Relaxed structures: Imm2 Cu2SnTe3(010) on P2/c YTaO4(010)

4 cells of Cu2SnTe3(010) on 4 of YTaO4(010), with [201] along [001]; the film is strained by +3.6% and −1.3% in the plane and −0.4% along its normal. The learned potential PET-MAD placed the film on the substrate, for up to three pairs of terminations. DFT then relaxed up to 6 Å on each side of the interface, with the rest of the substrate held and the rest of the film rigid, and the same atoms of each slab alone.

The interface (16 Cu, 128 O, 8 Sn, 32 Ta, 24 Te and 32 Y atoms), relaxed in r2SCAN+rVV10:
240
Lattice="1.2029 10.5167 0 -9.615 5.2583 0 0 0 48" pbc="T T F"
O -3.381 2.405 6.791
O -5.933 5.491 6.792
O -0.825 5.491 6.792
O -7.888 7.664 6.791
O -2.779 7.664 6.791
O -5.332 10.749 6.792
O -0.224 10.749 6.792
O -7.286 12.922 6.791
Y -4.659 3.946 7.747
Y 0.45 3.946 7.747
Y -4.057 9.204 7.747
Y 1.051 9.204 7.747
Ta -2.406 1.316 7.905
Ta -6.913 6.575 7.905
Ta -1.805 6.575 7.905
Ta -6.312 11.833 7.905
O -8.276 5.336 8.649
O -3.167 5.336 8.649
O -7.674 10.594 8.649
O -2.566 10.594 8.649
O -1.04 2.553 8.651
O -5.547 7.811 8.651
O -0.439 7.811 8.651
O -4.946 13.069 8.651
O -3.428 2.687 9.455
O -5.889 5.2 9.455
O -0.78 5.2 9.455
O -7.934 7.945 9.455
O -2.826 7.945 9.455
O -5.287 10.458 9.455
O -0.179 10.458 9.455
O -7.333 13.204 9.455
Ta -7.212 3.943 10.149
Ta -2.104 3.943 10.149
Ta -6.61 9.202 10.149
Ta -1.502 9.202 10.149
Y 0.15 1.315 10.503
Y -4.356 6.574 10.503
Y 0.752 6.574 10.503
Y -3.755 11.832 10.503
O -0.931 3.128 11.337
O -8.385 4.76 11.335
O -3.277 4.76 11.335
O -5.438 8.386 11.337
O -0.33 8.386 11.337
O -7.784 10.018 11.335
O -2.676 10.018 11.335
O -4.837 13.644 11.337
O -3.585 2.107 12.24
O -5.729 5.78 12.24
O -0.621 5.78 12.24
O -8.092 7.366 12.24
O -2.984 7.366 12.24
O -5.127 11.039 12.24
O -0.019 11.039 12.24
O -7.491 12.624 12.24
Y -4.657 3.944 13.067
Y 0.451 3.944 13.067
Y -4.056 9.202 13.067
Y 1.053 9.202 13.067
Ta -2.404 1.315 13.454
Ta -6.91 6.573 13.454
Ta -1.802 6.573 13.454
Ta -6.309 11.831 13.454
O -1.072 2.59 14.174
O -8.242 5.298 14.174
O -3.134 5.298 14.174
O -5.579 7.848 14.174
O -0.471 7.848 14.174
O -7.64 10.556 14.174
O -2.532 10.556 14.174
O -4.978 13.106 14.174
O -3.434 2.669 14.849
O -5.88 5.219 14.849
O -0.772 5.219 14.849
O -7.941 7.927 14.849
O -2.833 7.927 14.849
O -5.279 10.477 14.849
O -0.17 10.477 14.849
O -7.34 13.186 14.849
Ta -7.211 3.944 15.57
Ta -2.103 3.944 15.57
Ta -6.61 9.202 15.57
Ta -1.502 9.202 15.57
Y 0.15 1.315 15.956
Y -4.356 6.573 15.956
Y 0.752 6.573 15.956
Y -3.755 11.831 15.956
O -0.921 3.151 16.784
O -8.393 4.736 16.784
O -3.285 4.736 16.784
O -5.428 8.409 16.784
O -0.32 8.409 16.784
O -7.791 9.995 16.784
O -2.683 9.995 16.784
O -4.827 13.668 16.784
O -3.585 2.107 17.672
O -5.729 5.78 17.672
O -0.621 5.78 17.672
O -8.092 7.366 17.672
O -2.984 7.366 17.672
O -5.127 11.039 17.672
O -0.019 11.039 17.672
O -7.491 12.624 17.672
Y -4.657 3.944 18.499
Y 0.451 3.944 18.499
Y -4.056 9.202 18.499
Y 1.053 9.202 18.499
Ta -2.404 1.315 18.885
Ta -6.91 6.573 18.885
Ta -1.802 6.573 18.885
Ta -6.309 11.831 18.885
O -1.072 2.59 19.606
O -8.242 5.298 19.606
O -3.134 5.298 19.606
O -5.579 7.848 19.606
O -0.471 7.848 19.606
O -7.64 10.556 19.606
O -2.532 10.556 19.606
O -4.978 13.106 19.606
O -3.434 2.669 20.281
O -5.88 5.219 20.281
O -0.772 5.219 20.281
O -7.941 7.927 20.281
O -2.833 7.927 20.281
O -5.279 10.477 20.281
O -0.17 10.477 20.281
O -7.34 13.186 20.281
Ta -7.211 3.944 21.002
Ta -2.103 3.944 21.002
Ta -6.61 9.202 21.002
Ta -1.502 9.202 21.002
Y 0.15 1.315 21.388
Y -4.356 6.573 21.388
Y 0.752 6.573 21.388
Y -3.755 11.831 21.388
O -0.921 3.151 22.215
O -8.393 4.736 22.215
O -3.285 4.736 22.215
O -5.428 8.409 22.215
O -0.32 8.409 22.215
O -7.791 9.995 22.215
O -2.683 9.995 22.215
O -4.827 13.668 22.215
O -3.581 2.13 23.131
O -0.636 5.745 23.123
O -5.735 5.757 23.14
O -8.073 7.393 23.131
O -2.981 7.376 23.118
O -5.126 11.017 23.106
O -0.03 11.026 23.106
O -7.465 12.647 23.098
Y -9.162 9.204 23.95
Y -4.05 9.205 23.942
Y -8.555 14.462 23.931
Y -4.66 3.935 23.962
Ta -2.395 1.314 24.309
Ta -6.904 6.579 24.325
Ta -1.821 6.552 24.31
Ta -6.291 11.844 24.294
O -0.483 7.829 24.95
O -1.086 2.595 25.002
O -8.232 5.317 24.991
O -3.135 5.282 25.022
O -5.572 7.846 25.018
O -2.502 10.537 24.981
O -7.607 10.563 24.977
O -4.981 13.106 25.006
O -7.381 13.22 25.743
O -3.475 2.672 25.835
O -5.864 5.209 25.847
O -0.738 5.18 25.821
O -2.849 7.904 25.796
O -7.958 7.966 25.826
O -5.202 10.453 25.777
O -0.128 10.476 25.76
Ta -6.557 9.211 26.513
Ta -1.485 9.197 26.46
Ta -6.042 14.459 26.538
Ta -2.111 3.929 26.557
Y 0.148 1.322 26.715
Y -8.835 11.827 26.669
Y -4.352 6.561 26.764
Y -3.756 11.829 26.807
O -8.296 4.971 27.636
O -0.392 8.191 27.555
O -2.489 10.182 27.62
O -7.476 10.366 27.614
O -1.16 2.822 27.67
O -3.08 5.007 27.693
O -5.592 8.171 27.683
O -5.124 13.343 27.659
Te -2.703 12.247 30.145
Te -6.008 5.614 30.152
Te -8.321 9.478 30.202
Te -0.905 8.127 30.272
Cu -4.042 4.17 30.729
Cu -6.275 8.069 30.656
Cu -0.926 10.585 30.811
Cu -8.546 11.917 30.819
Te -6.776 12.72 32.442
Te -0.427 0.849 32.5
Sn -7.38 4.992 32.471
Te -4.679 8.796 32.484
Sn -4.112 11.589 32.458
Sn 0.101 3.648 32.594
Te -2.521 4.83 32.599
Sn -2.041 7.627 32.689
Cu -3.824 4.251 34.739
Cu -5.889 8.219 34.688
Cu -0.492 10.854 34.695
Cu -7.973 12.16 34.669
Te -6.003 5.644 34.811
Te -2.704 12.197 34.797
Te -0.543 8.285 34.902
Te -8.082 9.591 34.858
Te -0.14 1.037 36.622
Te -2.243 4.981 36.622
Te -4.346 8.924 36.622
Te -6.449 12.868 36.622
Cu -0.042 3.612 36.735
Cu -7.554 4.926 36.735
Cu -2.145 7.555 36.735
Cu -4.248 11.499 36.735
Te -6.292 5.497 38.92
Te -0.883 8.127 38.92
Te -8.396 9.441 38.92
Te -2.986 12.07 38.92
Sn -3.643 4.347 38.951
Sn -5.746 8.291 38.951
Sn -0.337 10.92 38.951
Sn -7.849 12.235 38.951
Cu -0.454 3.373 40.638
Cu -7.966 4.688 40.638
Cu -2.557 7.317 40.638
Cu -4.66 11.261 40.638
Te -0.27 0.937 41.323
Te -2.373 4.881 41.323
Te -4.476 8.825 41.323
Te -6.579 12.769 41.323

The strained slab of Imm2 Cu2SnTe3(010) alone (16 Cu, 8 Sn and 24 Te atoms), relaxed in r2SCAN+rVV10:
48
Lattice="1.2029 10.5167 0 -9.615 5.2583 0 0 0 25.6" pbc="T T F"
Te -6.094 5.529 7.227
Te -0.685 8.158 7.227
Te -8.197 9.472 7.227
Te -2.788 12.102 7.227
Cu -4.184 4.015 7.906
Cu -6.287 7.958 7.906
Cu -0.878 10.588 7.905
Cu -8.39 11.902 7.906
Te -0.408 0.863 9.614
Sn 0.139 3.661 9.595
Te -2.511 4.807 9.614
Sn -7.373 4.976 9.595
Sn -1.964 7.605 9.595
Te -4.614 8.751 9.614
Sn -4.067 11.549 9.595
Te -6.717 12.695 9.614
Cu -3.776 4.246 11.796
Cu -5.879 8.19 11.796
Cu -0.47 10.819 11.796
Cu -7.982 12.134 11.796
Te -5.971 5.617 11.911
Te -0.562 8.246 11.911
Te -8.073 9.561 11.911
Te -2.665 12.19 11.911
Te -0.114 1.01 13.711
Te -2.217 4.954 13.711
Te -4.32 8.897 13.711
Te -6.423 12.841 13.711
Cu -0.016 3.585 13.824
Cu -7.528 4.899 13.824
Cu -2.119 7.529 13.824
Cu -4.222 11.472 13.824
Sn -3.617 4.32 16.04
Te -6.266 5.47 16.009
Te -0.857 8.1 16.009
Sn -5.72 8.264 16.04
Te -8.369 9.414 16.009
Sn -0.311 10.893 16.04
Te -2.96 12.043 16.009
Sn -7.823 12.208 16.04
Cu -0.428 3.346 17.727
Cu -7.94 4.661 17.727
Cu -2.531 7.29 17.727
Cu -4.634 11.234 17.727
Te -0.244 0.91 18.412
Te -2.347 4.854 18.412
Te -4.45 8.798 18.412
Te -6.553 12.742 18.412
